Relaxed structures: Fr2KAgF6

One point defect at a time was put into Fr2KAgF6: Fr vacancy; Li interstitial; O interstitial. The perfect cell has 30 atoms. Its lattice was held, and the atoms relaxed.

Fr2KAgF6 (Fm-3m), relaxed in r2SCAN:
{"group": "Fm-3m", "cell": {"a": 9.297}, "sites": [["Ag", "4b", 0, 0, 0.5], ["F", "24e", 0, 0, 0.2749], ["Fr", "8c", 0.25, 0.25, 0.25], ["K", "4a", 0, 0, 0]]}

Fr2KAgF6 (Fm-3m), relaxed in PBEsol:
{"group": "Fm-3m", "cell": {"a": 9.249}, "sites": [["Ag", "4b", 0, 0, 0.5], ["F", "24e", 0, 0, 0.2742], ["Fr", "8c", 0.25, 0.25, 0.25], ["K", "4a", 0, 0, 0]]}

A neutral Fr vacancy in Fr2KAgF6 (Fm-3m), 30-atom cell, relaxed in r2SCAN:
{"group": "I-4m2", "cell": {"a": 6.574, "c": 27.891}, "sites": [["Ag", "2b", 0, 0, 0.5], ["Ag", "4e", 0, 0, 0.1633], ["F", "4e", 0, 0, 0.0947], ["F", "4e", 0, 0, 0.2312], ["F", "4e", 0, 0, 0.4312], ["F", "8g", 0.2309, 0.2309, 0.5], ["F", "16j", 0.219, 0.2375, 0.1613], ["Fr", "2c", 0, 0.5, 0.25], ["Fr", "4f", 0, 0.5, 0.0814], ["Fr", "4f", 0, 0.5, 0.5859], ["K", "2a", 0, 0, 0], ["K", "4e", 0, 0, 0.3261]]}

A neutral Fr vacancy in Fr2KAgF6 (Fm-3m), 30-atom cell, relaxed in PBEsol:
{"group": "I-4m2", "cell": {"a": 6.54, "c": 27.746}, "sites": [["Ag", "2b", 0, 0, 0.5], ["Ag", "4e", 0, 0, 0.1637], ["F", "4e", 0, 0, 0.0938], ["F", "4e", 0, 0, 0.2328], ["F", "4e", 0, 0, 0.4286], ["F", "8g", 0.2286, 0.2286, 0.5], ["F", "16j", 0.2184, 0.2367, 0.1616], ["Fr", "2c", 0, 0.5, 0.25], ["Fr", "4f", 0, 0.5, 0.0825], ["Fr", "4f", 0, 0.5, 0.5874], ["K", "2a", 0, 0, 0], ["K", "4e", 0, 0, 0.3272]]}

A neutral Li interstitial in Fr2KAgF6 (Fm-3m), 30-atom cell, relaxed in r2SCAN:
{"group": "C2/m", "cell": {"a": 9.297, "b": 9.297, "c": 14.7, "beta": 108.43}, "sites": [["Ag", "2b", 0, 0.5, 0], ["Ag", "4i", 0.153, 0, 0.3335], ["F", "4g", 0, 0.2672, 0], ["F", "4i", 0.073, 0, 0.6269], ["F", "4i", 0.0781, 0, 0.1866], ["F", "4i", 0.0781, 0.5, 0.1406], ["F", "4i", 0.0946, 0.5, 0.6661], ["F", "4i", 0.2153, 0, 0.4846], ["F", "4i", 0.2319, 0.5, 0.9933], ["F", "8j", 0.1542, 0.2146, 0.3334], ["Fr", "4h", 0, 0.297, 0.5], ["Fr", "8j", 0.1731, 0.2559, 0.8381], ["K", "2a", 0, 0, 0], ["K", "4i", 0.1574, 0.5, 0.3224], ["Li", "2c", 0, 0, 0.5]]}

A neutral Li interstitial in Fr2KAgF6 (Fm-3m), 30-atom cell, relaxed in PBEsol:
{"group": "C2/m", "cell": {"a": 9.249, "b": 9.249, "c": 14.623, "beta": 108.43}, "sites": [["Ag", "2b", 0, 0.5, 0], ["Ag", "4i", 0.1531, 0, 0.3328], ["F", "4g", 0, 0.2689, 0], ["F", "4i", 0.0718, 0, 0.6274], ["F", "4i", 0.0759, 0, 0.1844], ["F", "4i", 0.0817, 0.5, 0.1457], ["F", "4i", 0.094, 0.5, 0.6643], ["F", "4i", 0.2168, 0, 0.4859], ["F", "4i", 0.2295, 0.5, 0.9942], ["F", "8j", 0.1542, 0.2146, 0.3328], ["Fr", "4h", 0, 0.2986, 0.5], ["Fr", "8j", 0.1728, 0.2559, 0.8378], ["K", "2a", 0, 0, 0], ["K", "4i", 0.1586, 0.5, 0.3247], ["Li", "2c", 0, 0, 0.5]]}

A neutral O interstitial in Fr2KAgF6 (Fm-3m), 30-atom cell, relaxed in r2SCAN:
{"group": "C2/m", "cell": {"a": 9.297, "b": 9.297, "c": 14.7, "beta": 108.43}, "sites": [["Ag", "2b", 0, 0.5, 0], ["Ag", "4i", 0.1821, 0, 0.3305], ["F", "4g", 0, 0.2849, 0], ["F", "4i", 0.0336, 0, 0.6904], ["F", "4i", 0.0815, 0.5, 0.1682], ["F", "4i", 0.1079, 0.5, 0.6666], ["F", "4i", 0.128, 0, 0.1667], ["F", "4i", 0.1621, 0.5, 0.4988], ["F", "4i", 0.2102, 0.5, 0.0038], ["F", "8j", 0.1818, 0.2139, 0.337], ["Fr", "4h", 0, 0.252, 0.5], ["Fr", "8j", 0.1574, 0.2557, 0.8349], ["K", "2a", 0, 0, 0], ["K", "4i", 0.2008, 0.5, 0.3409], ["O", "2c", 0, 0, 0.5]]}
